Relaxed point defects in Ca6HfO8 (Fm-3m)

Each is one defect in a periodic cell, named by the atoms that it adds and removes. Nearby atoms may have rearranged, and its site needn't be the most stable one. Unless it was free, the lattice is the bulk crystal's, which may come from another functional.

Hf in place of one O atom (Ca24Hf5O31, charge +1, atomic moments summing to 1.9 μB), loosely relaxed in r2SCAN:
60
Lattice="0 9.5289 0 -9.5289 0 0 0 0 9.5289" pbc="T T T"
O -0.011 2.048 0
Ca -7.184 2.441 0
O -6.839 4.763 0.001
O -2.693 4.766 -0.001
Ca -7.185 7.084 0
O -0.014 7.479 0
O -0.017 -0.001 2.05
O -4.776 4.764 2.073
Ca -7.187 -0.001 2.446
Ca -2.377 0 2.448
O -7.179 2.399 2.4
Ca -4.792 2.405 2.406
O -2.391 2.383 2.382
Ca -0.01 2.394 2.394
Ca -7.165 4.765 2.399
Ca -2.395 4.765 2.401
O -7.179 7.129 2.4
Ca -4.793 7.126 2.404
O -2.392 7.146 2.381
Ca -0.011 7.135 2.393
O -4.748 0.001 2.604
O -0.018 4.764 2.666
O -6.839 0 4.771
Hf -4.773 0 4.754
O -2.694 0 4.768
O -4.776 2.072 4.769
Ca -7.165 2.399 4.765
Ca -2.394 2.402 4.763
O -0.018 2.671 4.764
O -7.452 4.765 4.765
O -2.108 4.764 4.763
Hf -0.013 4.764 4.757
O -0.018 6.857 4.763
Ca -7.165 7.13 4.764
Ca -2.394 7.126 4.763
O -4.776 7.457 4.77
O -0.019 4.765 6.851
O -4.736 0 6.98
Ca -7.183 0 7.088
Ca -2.367 0.001 7.081
O -7.178 2.4 7.129
Ca -4.789 2.408 7.123
O -2.387 2.385 7.144
Ca -0.009 2.394 7.135
Ca -7.166 4.764 7.13
Ca -2.394 4.765 7.125
O -7.179 7.128 7.129
Ca -4.79 7.119 7.122
O -2.388 7.145 7.143
Ca -0.009 7.135 7.134
O -0.007 0 7.477
O -4.776 4.764 7.454
Hf -4.856 0.003 9.505
O -2.26 0.004 9.521
Ca -2.372 2.449 9.527
O -4.742 2.577 9.524
Hf -4.771 4.765 9.528
O -4.746 6.948 9.523
Ca -2.374 7.082 9.526
Hf -0.182 9.527 9.527

Hf in place of one O atom (Ca24Hf5O31, charge +5, atomic moments summing to 0.4 μB), loosely relaxed in r2SCAN:
60
Lattice="0 9.5289 0 -9.5289 0 0 0 0 9.5289" pbc="T T T"
Hf -4.544 0.017 0.018
O -2.45 0.033 0.034
O -4.733 2.363 0.042
Ca -2.229 2.546 -0.001
Ca -2.342 6.978 0.003
O -4.753 7.595 0.068
O -4.783 4.763 1.997
O -0.01 9.522 1.982
O -4.732 0.041 2.361
O -7.152 2.361 2.361
O -2.39 2.374 2.374
Ca -0.006 2.415 2.415
Ca -7.184 4.764 2.411
Ca -2.373 4.768 2.421
Ca -4.776 7.028 2.404
Ca -0.008 7.097 2.397
O -7.15 7.162 2.357
O -2.396 7.158 2.373
Ca -4.774 2.504 2.504
Ca -7.313 9.524 2.47
Ca -2.229 9.528 2.548
O -0.011 4.756 2.663
Hf -4.787 9.517 4.438
O -6.804 9.526 4.736
O -4.782 1.998 4.763
Ca -7.184 2.411 4.764
Ca -2.374 2.42 4.769
O -0.012 2.661 4.757
O -7.44 4.757 4.758
O -2.108 4.758 4.759
Hf -0.007 4.769 4.768
O -0.01 6.858 4.758
Ca -7.162 7.104 4.765
Ca -2.396 7.097 4.77
O -4.781 7.521 4.764
O -2.779 9.527 4.756
O -0.012 4.758 6.855
Ca -7.233 0 7.011
Ca -2.344 0.004 6.979
Ca -4.777 2.403 7.029
Ca -0.01 2.398 7.099
Ca -7.163 4.766 7.105
Ca -2.397 4.771 7.098
Ca -4.777 7.124 7.121
Ca -0.011 7.117 7.118
O -7.152 2.358 7.162
O -2.397 2.374 7.159
O -7.142 7.174 7.173
O -2.408 7.166 7.166
O -4.782 4.765 7.517
O -0.024 9.522 7.5
O -4.751 0.068 7.595
O -0.008 1.983 9.521
Ca -7.309 2.468 9.524
Hf -4.788 4.438 9.514
O -6.806 4.737 9.526
O -2.78 4.755 9.527
Ca -7.231 7.013 9.527
O -0.023 7.507 9.522
Hf -0.326 9.504 9.5

Hf in place of one O atom (Ca24Hf5O31, charge -1, atomic moments summing to 0.6 μB), loosely relaxed in r2SCAN:
60
Lattice="0 9.5289 0 -9.5289 0 0 0 0 9.5289" pbc="T T T"
Hf -0.159 0.003 -0.001
O -9.506 2.066 0.001
Ca -2.377 2.436 0.001
O -4.72 2.608 0.004
O -6.861 4.738 -0.001
Hf -4.77 4.762 -0.001
O -2.677 4.787 0
Ca -2.456 7.175 -0.001
O -0.027 7.458 -0.001
O -0.011 0.002 2.069
O -4.777 4.76 2.089
Ca -7.159 0.002 2.415
O -7.185 2.413 2.421
Ca -4.795 2.377 2.375
O -2.381 2.395 2.386
Ca -0.004 2.384 2.384
Ca -7.154 4.76 2.39
Ca -2.403 4.774 2.381
O -7.191 7.119 2.397
O -2.377 7.135 2.41
Ca -0.018 7.145 2.378
Ca -4.783 7.158 2.361
Ca -2.412 9.52 2.397
O -4.766 0.012 2.626
O -0.017 4.764 2.673
Hf -4.771 0.002 4.763
O -2.684 0.008 4.765
O -4.77 2.09 4.765
Ca -7.156 2.395 4.763
Ca -2.404 2.386 4.768
O -0.02 2.674 4.766
O -7.455 4.769 4.765
O -2.106 4.761 4.763
Hf -0.018 4.767 4.765
O -0.014 6.858 4.764
Ca -7.154 7.14 4.759
Ca -2.402 7.137 4.765
O -4.786 7.443 4.763
O -6.853 9.524 4.769
O -4.753 0.004 6.907
O -0.014 4.764 6.857
Ca -7.154 0.001 7.119
O -7.19 2.407 7.106
O -2.379 2.395 7.147
Ca -0.009 2.384 7.146
Ca -7.151 4.756 7.138
Ca -2.402 4.77 7.144
O -7.193 7.119 7.126
O -2.382 7.129 7.118
Ca -2.407 9.519 7.132
Ca -4.794 2.369 7.16
Ca -0.024 7.142 7.151
Ca -4.784 7.15 7.158
O -4.778 4.757 7.439
O -9.528 9.528 7.464
O -2.213 0.05 9.526
Ca -7.125 2.387 9.527
O -4.81 6.884 9.522
Ca -7.186 7.073 9.526
Hf -4.819 9.508 9.521

Hf in place of one O atom (Ca24Hf5O31, charge -3, atomic moments summing to 0.6 μB), loosely relaxed in r2SCAN:
60
Lattice="0 9.5289 0 -9.5289 0 0 0 0 9.5289" pbc="T T T"
Hf -0.125 0 0
Ca -7.14 2.348 0
Ca -2.437 2.371 0.002
O -6.87 4.762 -0.001
O -2.663 4.765 0
O -4.758 6.878 0.001
Ca -7.14 7.19 -0.001
Ca -2.435 7.16 0
O -0.039 7.431 -0.001
O -2.222 9.525 0.004
O -0.038 0.001 2.098
O -4.781 4.761 2.099
Ca -7.139 0.001 2.337
Ca -4.785 2.348 2.346
Ca -4.783 7.178 2.348
Ca -2.435 0 2.367
O -7.195 2.418 2.416
O -2.374 2.41 2.41
Ca -0.015 2.369 2.372
Ca -7.151 4.765 2.375
Ca -2.407 4.765 2.374
O -7.193 7.114 2.416
O -2.375 7.121 2.409
Ca -0.015 7.159 2.369
O -0.014 4.765 2.673
O -4.756 9.528 2.655
O -6.867 0 4.767
Hf -4.765 0.001 4.766
O -2.664 0 4.764
O -4.779 2.1 4.76
Ca -7.148 2.378 4.765
Ca -2.408 2.376 4.764
O -0.016 2.674 4.765
O -7.454 4.766 4.762
O -2.106 4.764 4.765
Hf -0.017 4.765 4.763
O -0.015 6.855 4.764
Ca -7.151 7.153 4.764
Ca -2.407 7.154 4.764
O -4.781 7.43 4.769
O -4.756 0.003 6.88
O -0.015 4.763 6.854
O -7.196 2.417 7.111
O -2.371 2.408 7.12
O -7.195 7.113 7.11
O -2.374 7.119 7.118
Ca -7.139 -0.001 7.183
Ca -4.786 2.349 7.182
Ca -0.014 2.373 7.156
Ca -7.147 4.763 7.151
Ca -2.408 4.764 7.154
Ca -4.784 7.18 7.183
Ca -0.014 7.155 7.16
Ca -2.436 9.526 7.159
O -0.03 0.001 7.44
O -4.779 4.768 7.428
Hf -4.755 0.005 9.523
O -0.031 2.088 9.527
O -4.758 2.644 9.526
Hf -4.765 4.763 9.528
